Relaxed structures from a DFT study of these cases:
- the reaction Si* + F* + Hacac(g) → Si(acac)* + HF(g) at a top Si atom (originally bonded to 3 O and 1 F) on amorphous SiO2 with 4.1 F per nm²
- a top Si atom (originally bonded to 3 O and 1 F) carrying 1 acac (the surface has 1 F fewer) on amorphous SiO2 with 4.1 F per nm²

They can include metastable forms and reference structures, such as a clean host or a free molecule. Learned potentials proposed many of the starting structures, and made any amorphous part.

A slab (C5F5H13O56Si29), relaxed in r2SCAN+rVV10 with the first 43 atoms held:
108
Lattice="12.0481 0 0 -0.1842 12.0409 0 0 0 30" pbc="T T F"
H 6.495 8.504 6
H 1.397 2.37 6.221
H 5.891 4.253 6.189
H 11.44 11.547 6.235
O 0.269 11.591 6.618
O 0.771 2.226 6.933
O 8.161 3.645 7.092
H 10.633 4.226 7.212
Si 6.606 3.958 7.436
Si 6.571 8.685 7.449
Si 0.771 0.764 7.654
O 7.192 10.182 7.744
H 2.94 4.14 7.884
Si 9.444 3.98 8.027
O 5.941 2.668 8.148
O 7.549 7.546 8.092
O 5.076 8.57 8.086
O 2.237 0.405 8.21
O 6.488 5.182 8.481
O 9.145 0.083 8.704
O 11.695 0.874 8.784
O 9.067 5.368 8.81
O 3.884 10.753 8.875
O 9.703 2.679 8.951
Si 7.654 6.183 8.968
Si 7.948 10.878 9.001
Si 3.326 0.06 9.346
Si 10.2 1.178 9.301
Si 2.994 4.342 9.335
Si 4.285 9.267 9.312
Si 5.335 2.545 9.649
O 8.806 9.659 9.647
O 4.435 1.199 9.654
O 2.707 5.875 9.705
O 2.968 8.441 9.835
O 4.384 3.811 9.963
O 1.833 3.47 10.075
O 6.863 11.426 10.101
O 7.36 6.45 10.524
O 5.329 9.28 10.562
Si 2.962 7.071 10.73
O 2.308 11.819 10.685
O 6.532 2.605 10.753
O 10.292 1.089 10.916
Si 9.25 9.623 11.224
O 11.58 3.322 11.359
O 4.431 6.933 11.4
Si 1.143 3.298 11.516
O 8.943 3.23 11.631
O 9.219 8.066 11.605
O 10.694 10.252 11.577
Si 7.021 11.502 11.709
Si 10.343 2.43 11.845
O 1.735 7.091 11.782
Si 7.978 7.07 11.886
Si 5.245 8.264 11.872
Si 7.56 2.47 11.962
O 7.841 0.884 12.121
O 1.621 1.893 12.137
O 8.102 10.373 12.107
Si 2.113 0.354 12.156
O 1.531 4.552 12.46
O 11.38 6.082 12.522
O 6.689 7.86 12.485
O 5.616 11.348 12.48
O 0.709 11.503 12.734
Si 0.951 6.045 12.751
O 8.665 6.019 12.903
Si 11.383 10.692 12.996
O 3.447 0.344 13.081
O 4.348 8.885 13.053
O 10.468 2.039 13.399
O 7.057 2.931 13.433
Si 10.15 6.072 13.589
Si 4.67 11.886 13.696
H 5.398 5.06 13.764
O 11.713 9.365 13.842
O 10.291 11.54 13.851
O 1.203 6.423 14.276
F 10.234 4.728 14.413
Si 9.994 0.91 14.45
O 5.689 0.986 14.481
H 6.175 6.364 14.648
O 10.273 7.307 14.61
Si 4.145 9.166 14.631
Si 7.029 1.859 14.662
O 8.403 1.005 14.777
C 5.616 5.432 14.767
O 4.351 10.756 14.795
O 3.532 6.496 14.861
Si 11.246 8.501 15.136
O 2.703 8.728 15.173
H 6.227 4.719 15.308
C 4.353 5.748 15.474
Si 1.903 7.311 15.461
F 5.306 8.494 15.469
F 10.743 1.174 15.805
F 6.867 2.666 16.004
O 0.467 8.022 15.969
F 10.339 9.402 16.059
C 4.081 5.273 16.769
O 2.088 6.539 16.962
H 4.771 4.591 17.244
C 2.959 5.683 17.443
H 1.664 4.657 18.75
C 2.613 5.198 18.802
H 3.381 4.545 19.207
H 2.453 6.049 19.466

A slab (C5F5H13O56Si29), relaxed in r2SCAN+rVV10 with the first 43 atoms held:
108
Lattice="12.0481 0 0 -0.1842 12.0409 0 0 0 30" pbc="T T F"
H 6.495 8.504 6
H 1.397 2.37 6.221
H 5.891 4.253 6.189
H 11.44 11.547 6.235
O 0.269 11.591 6.618
O 0.771 2.226 6.933
O 8.161 3.645 7.092
H 10.633 4.226 7.212
Si 6.606 3.958 7.436
Si 6.571 8.685 7.449
Si 0.771 0.764 7.654
O 7.192 10.182 7.744
H 2.94 4.14 7.884
Si 9.444 3.98 8.027
O 5.941 2.668 8.148
O 7.549 7.546 8.092
O 5.076 8.57 8.086
O 2.237 0.405 8.21
O 6.488 5.182 8.481
O 9.145 0.083 8.704
O 11.695 0.874 8.784
O 9.067 5.368 8.81
O 3.884 10.753 8.875
O 9.703 2.679 8.951
Si 7.654 6.183 8.968
Si 7.948 10.878 9.001
Si 3.326 0.06 9.346
Si 10.2 1.178 9.301
Si 2.994 4.342 9.335
Si 4.285 9.267 9.312
Si 5.335 2.545 9.649
O 8.806 9.659 9.647
O 4.435 1.199 9.654
O 2.707 5.875 9.705
O 2.968 8.441 9.835
O 4.384 3.811 9.963
O 1.833 3.47 10.075
O 6.863 11.426 10.101
O 7.36 6.45 10.524
O 5.329 9.28 10.562
Si 2.962 7.071 10.73
O 2.308 11.819 10.685
O 6.532 2.605 10.753
O 10.293 1.089 10.916
Si 9.25 9.622 11.224
O 11.584 3.319 11.364
O 4.432 6.932 11.397
Si 1.147 3.299 11.519
O 8.945 3.23 11.631
O 9.219 8.066 11.605
O 10.694 10.252 11.574
Si 7.023 11.502 11.709
Si 10.344 2.428 11.846
O 1.738 7.092 11.786
Si 7.978 7.07 11.885
Si 5.246 8.263 11.87
Si 7.561 2.471 11.961
O 7.843 0.884 12.119
O 1.633 1.896 12.141
O 8.103 10.372 12.107
Si 2.114 0.353 12.157
O 1.532 4.553 12.463
O 11.38 6.082 12.519
O 6.689 7.859 12.486
O 5.618 11.348 12.481
O 0.705 11.508 12.732
Si 0.95 6.046 12.753
O 8.665 6.018 12.903
O 4.347 8.884 13.05
Si 11.381 10.693 12.992
O 3.445 0.331 13.086
O 10.464 2.038 13.401
O 7.059 2.93 13.432
Si 10.151 6.073 13.587
Si 4.672 11.883 13.697
H 5.328 4.919 13.818
O 11.714 9.366 13.838
O 10.287 11.538 13.848
O 1.19 6.427 14.281
Si 9.99 0.906 14.45
F 10.236 4.73 14.413
O 5.684 0.99 14.479
H 6.117 6.316 14.531
O 10.272 7.309 14.607
Si 4.148 9.162 14.627
Si 7.027 1.858 14.661
O 8.399 1.001 14.775
C 5.583 5.393 14.768
O 4.365 10.75 14.798
O 3.508 6.475 14.868
Si 11.243 8.505 15.132
O 2.705 8.727 15.166
H 6.229 4.744 15.347
C 4.343 5.753 15.495
Si 1.898 7.316 15.463
F 5.303 8.474 15.461
F 10.737 1.167 15.806
F 6.868 2.665 16.004
O 0.463 8.031 15.968
F 10.333 9.407 16.05
C 4.105 5.342 16.818
O 2.095 6.584 16.985
H 4.813 4.695 17.313
C 2.995 5.778 17.496
H 1.728 4.896 18.937
C 2.702 5.388 18.898
H 3.465 4.729 19.302
H 2.624 6.288 19.511

A slab (C5F5H13O56Si29), relaxed in r2SCAN+rVV10 with the first 43 atoms held:
108
Lattice="12.0481 0 0 -0.1842 12.0409 0 0 0 30" pbc="T T F"
H 6.495 8.504 6
H 1.397 2.37 6.221
H 5.891 4.253 6.189
H 11.44 11.547 6.235
O 0.269 11.591 6.618
O 0.771 2.226 6.933
O 8.161 3.645 7.092
H 10.633 4.226 7.212
Si 6.606 3.958 7.436
Si 6.571 8.685 7.449
Si 0.771 0.764 7.654
O 7.192 10.182 7.744
H 2.94 4.14 7.884
Si 9.444 3.98 8.027
O 5.941 2.668 8.148
O 7.549 7.546 8.092
O 5.076 8.57 8.086
O 2.237 0.405 8.21
O 6.488 5.182 8.481
O 9.145 0.083 8.704
O 11.695 0.874 8.784
O 9.067 5.368 8.81
O 3.884 10.753 8.875
O 9.703 2.679 8.951
Si 7.654 6.183 8.968
Si 7.948 10.878 9.001
Si 3.326 0.06 9.346
Si 10.2 1.178 9.301
Si 2.994 4.342 9.335
Si 4.285 9.267 9.312
Si 5.335 2.545 9.649
O 8.806 9.659 9.647
O 4.435 1.199 9.654
O 2.707 5.875 9.705
O 2.968 8.441 9.835
O 4.384 3.811 9.963
O 1.833 3.47 10.075
O 6.863 11.426 10.101
O 7.36 6.45 10.524
O 5.329 9.28 10.562
Si 2.962 7.071 10.73
O 2.308 11.819 10.685
O 6.532 2.605 10.753
O 10.298 1.112 10.921
Si 9.24 9.624 11.221
O 11.585 3.346 11.395
O 4.44 6.914 11.377
Si 1.155 3.305 11.525
O 9.227 8.068 11.603
O 10.678 10.277 11.553
O 8.925 3.232 11.655
Si 7.009 11.495 11.712
O 1.722 7.09 11.761
Si 10.336 2.45 11.855
Si 7.99 7.064 11.89
Si 5.248 8.246 11.861
Si 7.54 2.465 11.974
O 7.832 0.878 12.13
O 1.638 1.896 12.141
O 8.091 10.365 12.108
Si 2.111 0.348 12.158
O 1.563 4.545 12.478
O 6.692 7.846 12.483
O 5.607 11.329 12.488
O 0.679 11.525 12.727
Si 1.074 6.055 12.833
O 11.492 6.136 12.789
O 8.724 6.034 12.907
O 4.308 8.852 13.012
Si 11.342 10.733 12.972
O 3.426 0.288 13.108
O 10.452 2.076 13.42
O 6.987 2.918 13.427
Si 10.15 6.118 13.703
Si 4.653 11.821 13.719
O 11.631 9.408 13.839
O 10.237 11.578 13.814
O 1.673 6.416 14.267
Si 9.944 0.935 14.445
O 5.659 0.929 14.513
F 10.178 4.792 14.562
Si 4.062 9.075 14.598
Si 6.961 1.866 14.671
O 10.189 7.384 14.701
O 8.363 1.049 14.794
O 4.338 10.662 14.795
O 2.622 8.613 15.073
Si 11.14 8.617 15.16
F 5.197 8.295 15.38
Si 1.713 7.296 15.643
F 10.705 1.156 15.806
H 0.065 3.243 15.894
F 6.773 2.697 15.992
O 0.376 8.176 16.001
F 10.253 9.552 16.062
O 0.729 5.855 16.422
O 2.978 6.905 16.724
C 1.215 4.746 16.799
H 5.45 6.023 16.755
C 0.275 3.601 16.906
C 2.585 4.61 17.097
C 3.394 5.718 17.111
H 11.37 3.934 17.316
H 2.981 3.656 17.412
H 0.681 2.775 17.485
C 4.802 5.702 17.574
H 5.104 4.717 17.92
H 4.928 6.436 18.373

A slab (C5F5H13O56Si29), relaxed in r2SCAN+rVV10 with the first 43 atoms held:
108
Lattice="12.0481 0 0 -0.1842 12.0409 0 0 0 30" pbc="T T F"
H 6.495 8.504 6
H 1.397 2.37 6.221
H 5.891 4.253 6.189
H 11.44 11.547 6.235
O 0.269 11.591 6.618
O 0.771 2.226 6.933
O 8.161 3.645 7.092
H 10.633 4.226 7.212
Si 6.606 3.958 7.436
Si 6.571 8.685 7.449
Si 0.771 0.764 7.654
O 7.192 10.182 7.744
H 2.94 4.14 7.884
Si 9.444 3.98 8.027
O 5.941 2.668 8.148
O 7.549 7.546 8.092
O 5.076 8.57 8.086
O 2.237 0.405 8.21
O 6.488 5.182 8.481
O 9.145 0.083 8.704
O 11.695 0.874 8.784
O 9.067 5.368 8.81
O 3.884 10.753 8.875
O 9.703 2.679 8.951
Si 7.654 6.183 8.968
Si 7.948 10.878 9.001
Si 3.326 0.06 9.346
Si 10.2 1.178 9.301
Si 2.994 4.342 9.335
Si 4.285 9.267 9.312
Si 5.335 2.545 9.649
O 8.806 9.659 9.647
O 4.435 1.199 9.654
O 2.707 5.875 9.705
O 2.968 8.441 9.835
O 4.384 3.811 9.963
O 1.833 3.47 10.075
O 6.863 11.426 10.101
O 7.36 6.45 10.524
O 5.329 9.28 10.562
Si 2.962 7.071 10.73
O 2.308 11.819 10.685
O 6.532 2.605 10.753
O 10.298 1.112 10.92
Si 9.239 9.624 11.221
O 11.584 3.348 11.39
O 4.44 6.914 11.376
Si 1.153 3.305 11.524
O 9.227 8.069 11.604
O 10.676 10.28 11.555
O 8.924 3.234 11.651
Si 7.009 11.497 11.712
O 1.725 7.089 11.765
Si 10.335 2.453 11.852
Si 7.99 7.064 11.89
Si 5.249 8.246 11.86
Si 7.54 2.466 11.974
O 7.832 0.878 12.13
O 1.633 1.895 12.14
O 8.09 10.365 12.109
Si 2.11 0.348 12.158
O 1.562 4.544 12.477
O 6.692 7.845 12.484
O 5.605 11.332 12.486
O 0.68 11.523 12.729
Si 1.074 6.053 12.835
O 11.492 6.135 12.789
O 8.724 6.033 12.906
O 4.31 8.855 13.01
Si 11.341 10.735 12.974
O 3.426 0.292 13.107
O 10.452 2.08 13.417
O 6.989 2.919 13.428
Si 10.15 6.116 13.703
Si 4.653 11.824 13.717
O 11.627 9.408 13.841
O 10.241 11.584 13.819
O 1.668 6.411 14.272
Si 9.948 0.943 14.445
O 5.663 0.929 14.512
F 10.176 4.79 14.562
Si 4.06 9.078 14.595
Si 6.963 1.869 14.672
O 10.188 7.381 14.702
O 8.367 1.054 14.796
O 4.337 10.665 14.793
O 2.617 8.616 15.062
Si 11.136 8.616 15.16
F 5.189 8.298 15.383
Si 1.714 7.302 15.64
F 10.712 1.169 15.805
F 6.772 2.699 15.993
O 0.373 8.175 16.001
F 10.249 9.549 16.064
H 0.53 2.837 16.337
O 0.718 5.847 16.424
O 2.965 6.923 16.731
H 5.429 6.065 16.802
H 11.29 3.924 16.877
C 1.197 4.767 16.874
C 0.269 3.619 17.056
C 2.565 4.647 17.201
C 3.377 5.748 17.166
H 2.954 3.708 17.566
C 4.786 5.749 17.626
H 0.375 3.178 18.048
H 5.096 4.771 17.985
H 4.908 6.493 18.417
